Relaxed structures: amorphous Si74P19Ge7 oxide

A learned potential made each cell by melting and quenching, and DFT then relaxed it at 0 K.

A cell of the glass, with its volume free (Ge2O67P6Si24), relaxed in r2SCAN+rVV10:
99
Lattice="11.4988 0 0 0 11.4988 0 0 0 11.4988" pbc="T T T"
O 7.872 10.062 0.09
Ge 10.632 6.328 0.317
O 7.443 3.836 0.419
Si 4.199 3.372 0.573
O 5.878 8.565 0.596
O 8.068 0.959 0.829
O 9.82 4.884 0.806
O 1.421 5.162 1.346
Si 0.962 9.941 1.259
Si 1.702 6.935 1.391
Si 7.637 11.011 1.375
O 5.311 4.015 1.529
O 6.807 6.062 1.544
O 0.045 7.161 1.505
O 3.021 2.958 1.55
P 6.74 4.609 1.584
O 1.901 8.725 1.617
O 0.577 2.631 1.937
O 10.902 9.747 1.908
O 1.353 11.43 1.876
O 6.225 10.656 2.049
Si 1.725 3.793 2.081
Si 5.86 9.036 2.182
O 10.47 0.669 2.475
Si 0.562 1.174 2.59
O 2.805 6.743 2.584
O 8.658 10.547 2.601
O 4.407 8.896 2.806
P 10.147 10.708 2.805
O 7.32 3.934 2.872
O 6.923 8.383 3.241
Si 3.391 7.902 3.553
O 1.931 4.072 3.696
O 8.391 6.305 4.107
O 0.769 1.286 4.178
O 10.532 10.443 4.248
Ge 7.71 4.718 4.386
O 2.292 8.744 4.413
O 3.794 2.513 4.507
Si 7.682 7.725 4.514
O 4.209 7.02 4.661
P 2.784 3.488 4.884
O 8.802 3.543 5.023
O 8.848 8.72 5.05
O 11.439 8.141 5.357
Si 10.289 9.269 5.42
O 6.371 4.891 5.49
Si 0.621 1.774 5.717
O 3.295 4.724 5.65
O 6.786 7.456 5.839
Si 1.519 8.349 5.788
O 1.69 2.982 5.905
Si 3.586 6.28 5.959
O 10.682 2.325 6.196
O 2.196 6.996 6.361
Si 9.313 3.11 6.491
O 0.976 0.535 6.645
Si 6.285 6.107 6.596
O 10.492 10.17 6.743
O 1.54 9.547 6.86
O 4.753 6.268 7.084
O 8.258 2.094 7.223
Si 0.47 10.663 7.308
O 9.505 4.455 7.394
O 4.638 9.883 7.751
O 6.542 0.066 7.924
O 7.206 5.693 7.852
Si 7.326 1.448 8.36
Si 8.707 5.455 8.398
O 9.373 6.927 8.587
P 5.281 10.864 8.595
O 6.16 2.498 8.806
O 3.622 3.267 8.916
O 0.307 10.98 8.866
O 4.376 0.606 9.019
O 1.268 7.74 9.009
O 2.283 5.432 9.235
Si 4.716 2.148 9.451
O 8.173 1 9.644
O 9.968 9.314 9.613
O 8.669 4.752 9.845
Si 9.071 7.989 9.788
O 7.458 8.294 9.786
P 2.651 4.051 9.91
P 1.442 6.643 9.942
O 5.766 10.315 10.004
Si 11.025 10.415 10.146
O 1.534 3.236 10.362
O 0.108 5.927 10.369
Si 6.678 9.231 10.843
O 10.235 0.085 10.958
Si 9.029 1.14 10.995
O 3.665 4.525 11.028
O 4.749 2.207 11.082
O 9.623 2.623 11.069
O 0.655 9.918 11.181
Si 8.925 4.048 11.259
O 2.188 6.971 11.266
O 9.375 7.382 11.254

A cell of the glass, with its volume free (Ge3O69P6Si24), relaxed in r2SCAN+rVV10:
102
Lattice="11.6258 0 0 0 11.6258 0 0 0 11.6258" pbc="T T T"
O 5.725 8.776 0.115
O 8.853 1.814 0.212
O 4.213 4.212 0.276
O 6.854 0.115 0.417
O 11.276 2.779 0.747
O 6.657 3.777 0.88
Si 10.027 10.151 1.038
Si 8.099 0.808 1.212
O 9.308 8.763 1.471
O 11.511 10.091 1.645
Si 5.604 8.655 1.736
O 9.125 11.331 1.772
O 0.714 0.856 2.043
O 5 7.147 1.962
Si 0.392 2.413 2.128
O 1.813 3.303 2.201
O 4.531 9.719 2.323
O 7.522 1.791 2.354
Si 7.148 3.369 2.366
O 6.962 8.965 2.524
Si 0.628 11.028 2.733
O 8.356 4.311 2.844
O 3.159 5.334 2.758
Si 8.502 8.572 2.877
O 2.105 10.45 2.903
Si 3.918 6.746 3.092
P 2.213 4.268 3.334
O 8.428 7.042 3.346
O 2.867 7.962 3.31
O 11.17 2.764 3.447
O 5.909 3.581 3.396
Si 3.299 9.542 3.361
O 1.05 4.873 4.026
Ge 8.636 5.508 4.094
O 9.144 9.489 4.053
O 11.395 10.951 4.084
O 2.059 1.117 4.365
O 4.627 1.533 4.401
O 3.098 3.449 4.36
O 4.738 6.618 4.464
O 10.272 5.387 4.605
Si 5.854 2.636 4.696
Ge 11.069 3.839 4.848
P 3.168 1.903 4.852
O 7.246 1.923 4.928
O 3.821 9.939 4.889
Si 10.044 10.58 4.868
O 9.21 0.312 5.065
O 7.532 5.316 5.46
O 9.659 2.943 5.558
Si 8.675 1.694 5.67
O 5.406 3.408 6.039
Si 4.644 6.918 6.032
O 0.475 3.844 6.302
P 3.185 9.588 6.304
O 10.437 10.002 6.325
O 3.277 1.983 6.404
O 1.751 9.788 6.387
O 6.135 7.305 6.52
O 3.642 8.103 6.505
O 4.015 5.594 6.668
Si 7.335 6.235 6.789
O 8.708 6.999 7.112
O 8.245 1.501 7.229
Si 4.598 2.605 7.195
O 11.277 6.231 7.243
O 4.011 10.393 7.378
Si 0.47 4.864 7.546
O 6.736 10.871 7.746
O 5.579 1.489 7.762
Si 10.538 9.983 7.92
Si 10.048 6.954 8.014
Si 7.069 0.823 8.053
Si 3.511 5.108 8.121
O 1.929 5.241 8.134
O 6.828 5.413 8.103
O 3.985 3.561 8.315
O 10.441 8.444 8.406
Ge 5.301 10.326 8.577
O 9.401 10.988 8.627
O 11.319 4.165 8.805
O 0.084 10.699 8.873
O 4.391 5.938 9.2
O 9.711 5.999 9.323
O 5.402 8.703 9.266
Si 5.966 5.625 9.457
O 7.278 1.081 9.637
Si 10.514 11.396 9.787
P 10.684 4.96 10.015
O 5.06 11.324 10.02
O 10.753 1.334 10.149
O 6.151 4.205 10.218
O 7.737 9.084 10.235
O 6.527 6.836 10.398
P 6.464 8.406 10.417
O 9.731 3.839 10.562
Si 6.132 0.712 10.721
O 11.616 5.545 10.961
O 10.151 10.564 11.123
O 5.354 2.077 11.185
Si 10.2 2.417 11.229
P 5.467 3.605 11.498

A cell of the glass, with its volume free (Ge2O67P6Si24), relaxed in r2SCAN+rVV10:
99
Lattice="11.5326 0 0 0 11.5326 0 0 0 11.5326" pbc="T T T"
O 1.682 10.218 0.057
P 1.84 8.653 0.247
Si 9.333 9.785 0.197
Si 6.387 6.734 0.425
Si 6.593 11.195 0.526
O 8.156 10.765 0.642
O 11.269 2.535 0.78
O 7.504 5.666 0.825
O 3.271 8.472 0.912
O 6.465 1.189 1.008
O 4.849 6.491 0.968
O 6.847 8.125 1.114
Si 7.527 2.36 1.216
Si 10.89 7.724 1.378
O 0.88 8.318 1.445
O 9.86 8.977 1.503
O 5.684 10.369 1.572
O 8.939 1.748 1.78
Si 10.197 2.756 1.938
O 9.595 4.27 1.918
P 3.861 7.319 1.881
Si 8.081 4.868 2.113
O 7.106 3.567 2.232
Si 6.152 9.013 2.289
O 2.87 6.535 2.577
O 10.656 6.761 2.637
O 4.826 8.179 2.785
O 11.047 2.419 3.293
O 8.191 5.964 3.313
O 7.13 9.313 3.517
O 4.092 3.151 3.861
Si 9.591 6.632 3.853
O 9.33 8.137 4.418
P 10.506 2.24 4.744
Si 8.06 9.062 4.815
O 9.062 2.371 4.881
O 10.132 5.623 4.976
O 11.121 0.831 5.147
P 3.862 2.761 5.229
O 2.483 2.047 5.535
O 8.405 10.481 5.528
O 11.325 3.319 5.558
O 4.879 1.708 5.817
O 5.805 6.033 5.938
O 7.238 8.204 5.883
Si 11.018 4.864 6.083
O 3.827 3.915 6.327
O 0.813 5.745 6.264
Si 11.077 0.057 6.617
O 7.237 1.171 6.612
O 3.195 6.619 6.715
Ge 4.452 5.464 6.841
Si 6.856 6.96 6.775
O 11.172 9.974 6.786
Si 8.233 11.429 6.845
Si 5.751 1.472 7.161
Ge 1.926 1.92 7.201
O 8.039 5.986 7.227
O 9.672 0.514 7.254
Si 1.706 6.566 7.341
O 0.811 0.653 7.399
O 10.274 4.77 7.514
O 1.278 8.099 7.483
O 1.261 3.41 7.744
O 6.182 7.67 8.094
Si 0.178 9.096 8.086
O 7.706 10.571 8.145
O 5.461 0.217 8.152
O 5.339 2.75 8.162
Si 8.918 5.16 8.298
O 3.194 1.506 8.355
O 5.023 5.564 8.544
O 8.212 3.796 8.808
O 1.663 5.742 8.754
O 10.606 8.146 8.8
Si 1.736 4.179 9.094
O 0.708 10.194 9.141
Si 6.733 11.443 9.138
P 4.152 2.444 9.205
P 5.295 6.99 9.197
O 3.315 3.765 9.347
O 7.613 1.257 9.446
O 9.184 6.127 9.564
O 4.154 7.772 9.625
Si 8.435 2.586 9.867
O 10.034 2.285 9.971
Si 9.857 7.495 10.088
O 0.804 3.638 10.277
O 6.332 6.664 10.335
O 0.758 0.966 10.468
O 4.618 1.886 10.458
O 6.21 10.825 10.522
O 1.574 7.893 10.573
O 8.858 8.689 10.609
Si 0.552 10.897 10.575
Si 11.464 2.345 10.734
O 10.591 10.635 11.148
O 7.875 3.043 11.31
O 10.654 7.052 11.449

A cell of the glass, with its volume free (Ge2O67P6Si24), relaxed in r2SCAN+rVV10:
99
Lattice="11.2782 0 0 0 11.2782 0 0 0 11.2782" pbc="T T T"
O 6.02 1.19 0.21
Si 2.271 1.857 0.233
O 8.271 0.092 0.348
O 1.269 3.114 0.394
O 1.768 7.606 0.368
O 0.813 10.052 0.402
P 6.748 11.144 0.427
Si 0.463 8.499 0.75
Si 10.991 3.329 0.802
O 4.375 7.933 0.848
O 5.102 5.49 0.896
O 8.993 6.292 1.042
O 10.553 1.796 1.21
O 2.446 0.971 1.567
P 5.143 6.769 1.578
Ge 9.284 0.761 1.68
O 6.354 10.609 1.79
O 6.567 7.43 1.921
O 10.651 4.412 1.972
Si 9.305 5.293 2.245
O 0.061 8.408 2.316
O 8.014 4.283 2.445
O 9.874 10.627 2.44
O 8.04 1.582 2.567
O 3.863 10.339 2.64
Si 2.554 0.005 2.832
O 4.692 6.88 3.127
Si 11.068 9.776 3.14
O 1.194 10.539 3.18
Si 5.387 10.504 3.151
O 1.816 3.167 3.337
Si 7.995 2.97 3.398
Si 6.122 7.643 3.529
O 9.446 6.189 3.604
O 5.591 0.598 3.931
O 6.058 9.212 3.85
O 2.815 0.917 4.15
O 9.398 3.095 4.222
P 2.646 2.477 4.306
O 4.158 2.916 4.299
O 6.737 2.879 4.41
O 7.044 6.853 4.566
O 10.55 9.483 4.613
Si 5.43 1.976 4.778
Si 8.584 6.475 4.945
O 3.829 9.283 5.296
Si 9.567 3.788 5.658
O 2.117 2.517 5.762
O 8.629 5.101 5.812
O 9.152 7.677 5.845
Si 9.686 9.198 5.927
O 11.129 4.066 5.976
O 8.456 10.255 6.084
O 5.207 1.642 6.315
O 8.997 2.604 6.633
P 3.426 9.017 6.675
O 1.043 0.18 6.799
O 1.863 8.835 6.824
O 5.978 10.586 7.026
Si 1.774 1.614 7.088
O 4.058 7.678 7.244
O 10.649 9.409 7.189
Si 7.522 10.66 7.341
Ge 4.641 0.45 7.541
P 0.404 4.13 7.477
Si 0.851 9.97 7.455
O 6.873 3.341 7.683
O 1.519 5.032 7.682
O 3.652 10.17 7.705
O 0.696 2.607 7.835
O 7.81 0.927 7.854
O 3.126 1.395 7.883
P 8.114 2.414 7.871
O 10.34 4.417 8.189
O 5.401 5.585 8.409
Si 4.721 7.06 8.611
O 7.94 9.7 8.586
Si 6.411 4.412 8.917
O 0.99 10.007 9.047
O 5.273 0.929 9.13
O 5.872 8.103 9.052
O 8.801 2.755 9.154
O 7.803 4.999 9.449
Si 9.412 4.524 9.565
Si 7.087 8.905 9.694
O 3.582 7.086 9.76
O 9.876 6.099 9.854
O 5.752 3.423 9.992
Si 5.111 1.992 10.313
O 1.78 0.8 10.377
Si 1.709 10.478 10.393
O 7.978 7.936 10.573
O 3.1 9.622 10.584
O 6.4 10.081 10.669
O 10.099 3.804 10.848
O 3.723 2.335 11.019
Si 9.304 7.089 10.953
Si 3.191 8.042 10.998
O 10.451 8.188 11.163

A cell of the glass, with its volume free (Ge2O65P6Si23), relaxed in r2SCAN+rVV10:
96
Lattice="11.2118 0 0 0 11.2118 0 0 0 11.2118" pbc="T T T"
O 3.94 8.971 0.048
Si 3.174 2.669 0.178
O 7.492 4.553 0.174
Si 1.03 0.478 0.25
P 8.251 5.919 0.32
O 6.722 1.718 0.422
Ge 7.992 2.876 0.503
O 1.696 10.261 0.614
O 1.999 1.691 0.71
O 7.178 6.864 0.92
O 10.809 0.522 1.024
O 9.534 5.921 0.999
O 9.787 3.092 1.073
Si 3.074 9.656 1.219
O 3.671 3.592 1.383
O 3.813 10.891 1.961
O 7.901 2.86 2.445
O 2.895 8.546 2.398
Si 10.261 0.312 2.502
O 3.109 6.001 2.491
Si 6.914 7.178 2.514
P 9.423 3.048 2.568
O 5.339 7.402 2.632
O 8.803 10.884 2.577
Si 3.41 4.445 2.695
O 7.665 8.547 2.9
O 6.259 10.856 2.872
Si 3.778 7.364 3.054
Si 4.745 0.082 3.194
O 10.152 1.84 3.221
Si 7.595 10.107 3.324
O 0.099 10.593 3.283
O 4.509 1.669 3.355
O 9.762 4.316 3.363
O 7.495 5.912 3.377
O 4.813 4.298 3.523
O 2.209 3.78 3.602
Si 8.725 5.305 4.246
Si 4.924 2.889 4.316
O 4.346 10.591 4.594
O 3.795 7.414 4.665
O 6.403 2.554 4.804
O 9.572 6.545 4.765
Si 0.11 10.075 4.803
O 7.728 10.147 4.94
O 0.078 8.483 4.988
Si 2.282 3.448 5.187
O 1.519 1.984 5.437
O 8.314 4.258 5.41
O 1.532 10.674 5.353
O 3.825 3.074 5.531
O 10.129 10.821 5.6
Si 10.246 7.525 5.847
Si 7.133 3.336 6.005
O 1.646 4.697 5.99
P 1.789 0.686 6.248
Si 8.772 10.109 6.184
Si 4.428 10.651 6.213
Si 3.849 7.609 6.268
O 9.241 8.599 6.526
O 6.027 4.317 6.608
O 5.753 0.192 6.681
O 3.243 0.53 6.66
O 4.181 9.134 6.658
O 11.093 6.581 6.848
O 2.382 7.185 6.78
O 7.559 2.182 7.035
Si 1.362 5.968 7.01
O 4.929 6.626 6.971
O 0.821 0.604 7.39
O 8.198 6.494 7.438
O 8.155 10.887 7.454
Si 6.951 0.769 7.599
Si 5.31 5.245 7.69
O 10.066 2.224 7.979
O 1.957 2.8 8.106
O 4.035 4.499 8.317
O 1.566 5.382 8.5
O 8.888 4.425 8.602
Ge 0.554 1.889 8.672
P 7.957 5.758 8.658
Si 2.547 4.142 8.847
O 6.475 5.336 8.882
O 6.397 1.119 9.055
P 9.629 3.16 9.147
O 3.968 10.446 9.173
O 5.68 8.518 9.512
O 10.997 3.413 9.769
O 0.666 0.681 9.906
O 8.636 2.443 10.045
O 8.378 6.421 10.009
P 4.822 9.587 10.045
O 2.568 3.787 10.394
Si 5.746 1.001 10.533
O 4.353 1.84 10.666
O 5.7 10.65 10.942

A cell of the glass, with its volume free (Ge3O67P6Si23), relaxed in r2SCAN+rVV10:
99
Lattice="11.2066 0 0 0 11.2066 0 0 0 11.2066" pbc="T T T"
Si 9.634 0.688 0.228
O 1.484 9.254 0.155
O 2.997 4.095 0.354
O 4.554 1.961 0.64
Si 2.672 10.165 0.809
O 8.696 1.847 0.878
Ge 5.366 9.085 0.863
Si 4.15 3.37 1.223
O 5.476 4.4 1.165
O 7.838 5.253 1.233
Si 9.407 5.888 1.244
O 10.574 0.142 1.483
O 6.239 10.659 1.507
O 3.863 9.638 1.738
O 1.847 0.012 1.824
O 10.367 4.802 1.925
O 5.964 7.745 1.884
P 6.71 4.62 2.04
O 9.417 7.296 2.016
P 0.551 0.567 2.36
O 0.7 2.079 2.417
Si 8.334 2.112 2.442
O 8.324 9.71 2.465
O 7.134 3.248 2.557
O 3.73 3.11 2.742
P 7.025 10.574 2.814
O 7.654 0.79 3.079
Ge 11.095 3.678 3.077
O 1.55 4.462 3.128
Si 8.875 8.325 3.13
O 6.336 5.506 3.215
O 9.582 2.644 3.271
Si 6.223 7.193 3.363
O 0.288 11.095 3.713
Si 2.756 3.69 3.888
O 7.689 7.578 3.918
O 10.139 8.766 4.037
O 6.315 10.035 3.97
O 4.986 7.331 4.36
O 3.193 9.524 4.385
O 1.935 2.552 4.808
Si 10.683 10.087 4.755
O 11.049 3.948 4.917
O 3.803 4.318 4.953
Si 4.21 8.456 5.177
O 9.494 10.932 5.431
P 0.724 2.967 5.717
O 11.128 1.654 5.803
Ge 2.233 9.518 5.903
O 0.525 9.7 5.915
O 8.461 2.023 6.085
O 6.018 3.146 6.089
O 2.971 7.907 6.18
O 5.18 9.282 6.18
Si 9.703 1.042 6.349
Si 4.532 3.811 6.325
O 7.512 6.689 6.627
Si 7.39 2.906 6.924
O 3.035 10.763 6.859
O 1.15 3.506 7.035
O 3.543 2.821 7.112
O 4.825 5.135 7.181
Si 4.603 10.386 7.205
O 5.56 0.476 7.285
O 8.166 4.307 7.253
P 7.925 5.794 7.695
O 10.017 0.718 7.885
O 7.178 2.131 8.334
Si 2.42 2.713 8.32
O 9.273 6.149 8.407
O 1.294 1.524 8.481
Si 6.496 0.675 8.601
Si 5.205 5.781 8.587
O 4.71 7.274 8.556
O 4.658 9.805 8.706
O 7.525 10.639 8.755
O 6.831 5.648 8.854
O 2.403 8.616 8.947
Si 0.045 0.653 8.952
O 2.143 4.12 9.19
O 0.412 10.314 9.202
Si 3.977 8.476 9.323
O 3.511 2.082 9.421
Si 9.74 7.163 9.621
O 0.02 7.756 9.557
O 8.735 8.405 9.553
O 4.444 4.948 9.779
Si 1.082 8.951 9.795
O 5.699 0.742 9.992
Si 7.872 9.681 10.032
P 2.919 4.959 10.238
O 10.629 1.288 10.33
Si 4.222 1.153 10.477
O 2.346 6.271 10.471
O 6.634 9.055 10.799
O 3.253 11.116 10.836
O 9.668 6.185 10.913
O 4.198 8.367 10.898
O 8.832 10.612 10.969
